Relaxed surfaces of OsAl3Co2 (P-3m1)

Miller indices refer to the conventional cell with roughly a = 4.1 Å, c = 5.0 Å. A slab's termination, or an adsorbate's site, needn't be the most stable one. Unless it was free, the lattice is the bulk crystal's, which may come from another functional.

A (10-12) slab (30 Al, 20 Co and 10 Os atoms), relaxed in r2SCAN:
60
Lattice="4.0901 0 0 0 17.367 0 0 0 22.6553" pbc="T T F"
Al 2.045 1.526 7.111
Al 2.045 10.209 7.111
Os 0 2.946 7.24
Al 2.045 4.398 7.222
Al 2.045 7.145 7.184
Os 0 11.63 7.24
Al 2.045 13.081 7.222
Al 2.045 15.828 7.184
Co 0 0.006 7.3
Co 0 5.774 7.273
Co 0 8.689 7.3
Co 0 14.458 7.273
Os 2.045 0.029 9.214
Al 0 7.182 9.244
Os 2.045 8.712 9.214
Al 0 15.865 9.244
Al 0 1.555 9.33
Co 2.045 2.929 9.309
Al 0 4.343 9.289
Co 2.045 5.78 9.288
Al 0 10.238 9.33
Co 2.045 11.613 9.309
Al 0 13.027 9.289
Co 2.045 14.464 9.288
Co 0 0.029 11.301
Al 2.045 1.466 11.328
Al 2.045 4.324 11.324
Os 0 5.808 11.328
Al 2.045 7.292 11.331
Co 0 8.713 11.301
Al 2.045 10.15 11.328
Al 2.045 13.007 11.324
Os 0 14.491 11.328
Al 2.045 15.975 11.331
Co 0 2.903 11.354
Co 0 11.586 11.354
Co 2.045 0.003 13.346
Al 0 1.377 13.325
Co 2.045 8.687 13.346
Al 0 10.061 13.325
Os 2.045 2.903 13.441
Al 0 4.434 13.411
Co 2.045 5.835 13.367
Al 0 7.272 13.366
Os 2.045 11.587 13.441
Al 0 13.118 13.411
Co 2.045 14.519 13.367
Al 0 15.956 13.366
Co 0 2.926 15.356
Co 0 5.841 15.382
Al 2.045 7.218 15.434
Os 0 8.67 15.415
Co 0 11.61 15.356
Co 0 14.525 15.382
Al 2.045 15.901 15.434
Os 0 17.353 15.415
Al 2.045 1.407 15.544
Al 2.045 4.471 15.471
Al 2.045 10.09 15.544
Al 2.045 13.155 15.471

A (11-20) slab (30 Al, 20 Co and 10 Os atoms), relaxed in r2SCAN:
60
Lattice="7.0843 0 0 0 10.0431 0 0 0 22.5602" pbc="T T F"
Os 0 0 7.181
Al 4.744 0.958 7.159
Co 2.34 1.617 7.201
Al 0 2.511 7.179
Co 4.744 3.405 7.201
Al 2.341 4.064 7.159
Os 0 5.022 7.181
Al 4.744 5.979 7.159
Co 2.34 6.638 7.201
Al 0 7.532 7.179
Co 4.744 8.426 7.201
Al 2.341 9.085 7.159
Os 3.542 0 9.207
Al 1.164 0.874 9.223
Al 3.542 2.511 9.227
Al 5.92 4.147 9.223
Os 3.542 5.022 9.207
Al 1.164 5.896 9.223
Al 3.542 7.532 9.227
Al 5.92 9.169 9.223
Co 5.905 1.686 9.254
Co 1.179 3.336 9.254
Co 5.905 6.707 9.254
Co 1.179 8.357 9.254
Os 0 0 11.28
Al 4.707 0.877 11.28
Co 2.355 1.685 11.28
Al 0 2.511 11.28
Co 4.729 3.336 11.28
Al 2.378 4.144 11.28
Os 0 5.022 11.28
Al 4.707 5.899 11.28
Co 2.355 6.707 11.28
Al 0 7.532 11.28
Co 4.729 8.358 11.28
Al 2.378 9.166 11.28
Al 1.164 0.874 13.337
Co 5.905 1.686 13.307
Al 3.542 2.511 13.333
Co 1.179 3.336 13.307
Al 5.92 4.147 13.337
Al 1.164 5.896 13.337
Co 5.905 6.707 13.307
Al 3.542 7.532 13.333
Co 1.179 8.357 13.307
Al 5.92 9.169 13.337
Os 3.542 0 13.353
Os 3.542 5.022 13.353
Os 0 0 15.379
Al 4.744 0.958 15.401
Co 2.34 1.617 15.359
Al 0 2.511 15.381
Co 4.744 3.405 15.359
Al 2.341 4.064 15.401
Os 0 5.022 15.379
Al 4.744 5.979 15.401
Co 2.34 6.638 15.359
Al 0 7.532 15.381
Co 4.744 8.426 15.359
Al 2.341 9.085 15.401

A (10-10) slab (18 Al, 12 Co and 6 Os atoms), relaxed in r2SCAN:
36
Lattice="4.0901 0 0 0 10.0431 0 0 0 23.8257" pbc="T T F"
Al 0 1.013 7.21
Al 0 6.034 7.21
Co 0 3.524 7.355
Co 0 8.545 7.355
Os 2.045 4.97 8.238
Os 2.045 9.991 8.238
Al 2.045 2.472 8.355
Al 2.045 7.494 8.355
Co 0 1.698 9.557
Al 0 4.174 9.608
Co 0 6.72 9.557
Al 0 9.195 9.608
Al 2.045 0.859 10.674
Co 2.045 3.331 10.732
Al 2.045 5.881 10.674
Co 2.045 8.353 10.732
Os 0 0 11.913
Al 0 2.511 11.913
Os 0 5.022 11.913
Al 0 7.532 11.913
Co 2.045 1.69 13.094
Co 2.045 6.712 13.094
Al 2.045 4.162 13.152
Al 2.045 9.184 13.152
Al 0 0.848 14.218
Al 0 5.869 14.218
Co 0 3.324 14.269
Co 0 8.345 14.269
Al 2.045 2.549 15.471
Al 2.045 7.571 15.471
Os 2.045 0.052 15.587
Os 2.045 5.074 15.587
Co 0 1.498 16.471
Co 0 6.519 16.471
Al 0 4.009 16.616
Al 0 9.031 16.616

A (0001) slab (24 Al, 16 Co and 8 Os atoms, net moment 4.5 μB), relaxed in r2SCAN with the first 28 atoms held:
48
Lattice="4.0901 0 0 0 7.0843 0 0 0 34.4663" pbc="T T F"
Al 2.045 1.181 11.411
Al 0 4.723 11.411
Co 0 2.361 12.212
Co 2.045 5.904 12.212
Al 0 0 13.035
Al 2.045 3.542 13.035
Co 2.045 1.181 13.859
Co 0 4.723 13.859
Al 0 2.361 14.659
Al 2.045 5.904 14.659
Os 0 0 15.546
Os 2.045 3.542 15.546
Al 2.045 1.181 16.433
Al 0 4.723 16.433
Co 0 2.361 17.233
Co 2.045 5.904 17.233
Al 0 0 18.057
Al 2.045 3.542 18.057
Co 2.045 1.181 18.88
Co 0 4.723 18.88
Al 0 2.361 19.68
Al 2.045 5.904 19.68
Os 0 0 20.568
Os 2.045 3.542 20.568
Al 2.045 1.181 21.455
Al 0 4.723 21.455
Co 0 2.361 22.255
Co 2.045 5.904 22.255
Co 2.045 5.87 7.462
Al 0 0.184 7.929
Al 2.045 3.363 7.944
Co 0 4.832 8.694
Co 2.045 1.098 8.83
Al 0 2.364 9.561
Al 2.045 5.903 9.794
Os 0 0.02 10.544
Os 2.045 3.522 10.496
Al 2.045 3.554 23.119
Al 0 7.069 23.083
Co 2.045 1.16 23.887
Co 0 4.74 23.923
Al 0 2.384 24.549
Al 2.045 5.85 24.812
Os 0 0.075 25.603
Os 2.045 3.408 25.709
Al 0 4.846 26.465
Al 2.045 0.944 26.664
Co 0 2.363 26.935

A (10-13) slab (42 Al, 28 Co and 14 Os atoms), relaxed in r2SCAN:
84
Lattice="4.0901 0 0 0 23.5064 0 0 0 24.9737" pbc="T T F"
Al 0 0.95 7.375
Al 2.045 15.927 7.472
Co 2.045 2.506 7.601
Co 0 14.522 7.596
Al 0 3.897 7.7
Os 0 17.243 7.935
Os 2.045 5.306 7.998
Al 0 6.736 8.23
Al 2.045 18.696 8.181
Co 2.045 8.091 8.476
Co 0 20.046 8.493
Al 0 9.453 8.601
Al 2.045 21.461 8.665
Co 2.045 10.959 8.93
Al 0 12.467 9.037
Co 0 22.767 9.048
Al 2.045 0.657 9.239
Os 2.045 13.974 9.199
Os 0 2.13 9.576
Al 0 15.487 9.776
Al 2.045 3.596 9.857
Co 2.045 16.834 9.93
Co 0 4.966 10.058
Al 0 18.236 10.195
Al 2.045 6.359 10.25
Co 0 7.786 10.473
Co 2.045 19.628 10.472
Al 2.045 9.177 10.643
Al 0 21.017 10.708
Os 0 10.692 10.841
Al 2.045 12.206 11.135
Os 2.045 22.451 11.064
Al 0 0.373 11.358
Co 0 13.583 11.355
Co 2.045 1.787 11.613
Al 2.045 14.985 11.596
Al 0 3.2 11.853
Co 0 16.427 11.927
Co 2.045 4.616 12.077
Al 2.045 17.819 12.154
Al 0 6.029 12.253
Os 2.045 7.494 12.486
Os 0 19.247 12.487
Al 0 8.958 12.72
Al 2.045 20.675 12.82
Co 2.045 10.371 12.897
Co 0 22.067 13.047
Al 0 11.787 13.121
Al 2.045 0.002 13.377
Co 2.045 13.2 13.361
Co 0 1.404 13.619
Al 0 14.614 13.615
Al 2.045 2.781 13.839
Os 2.045 16.043 13.91
Os 0 4.295 14.133
Al 2.045 5.81 14.33
Al 0 17.476 14.266
Co 0 7.201 14.501
Co 2.045 18.865 14.502
Al 2.045 8.628 14.723
Al 0 20.257 14.778
Co 0 10.02 14.916
Co 2.045 21.66 15.044
Al 2.045 11.39 15.116
Al 0 23.007 15.198
Os 0 12.857 15.398
Al 2.045 14.33 15.734
Os 2.045 1.013 15.775
Al 0 2.521 15.937
Co 0 15.726 15.925
Co 2.045 4.028 16.044
Al 2.045 17.032 16.309
Al 0 5.534 16.373
Co 2.045 6.896 16.497
Co 0 18.447 16.481
Al 0 8.251 16.744
Al 2.045 19.797 16.792
Os 2.045 9.681 16.976
Os 0 21.251 17.038
Al 0 11.09 17.273
Co 0 0.466 17.378
Co 2.045 12.48 17.372
Al 2.045 22.567 17.501
Al 0 14.037 17.599
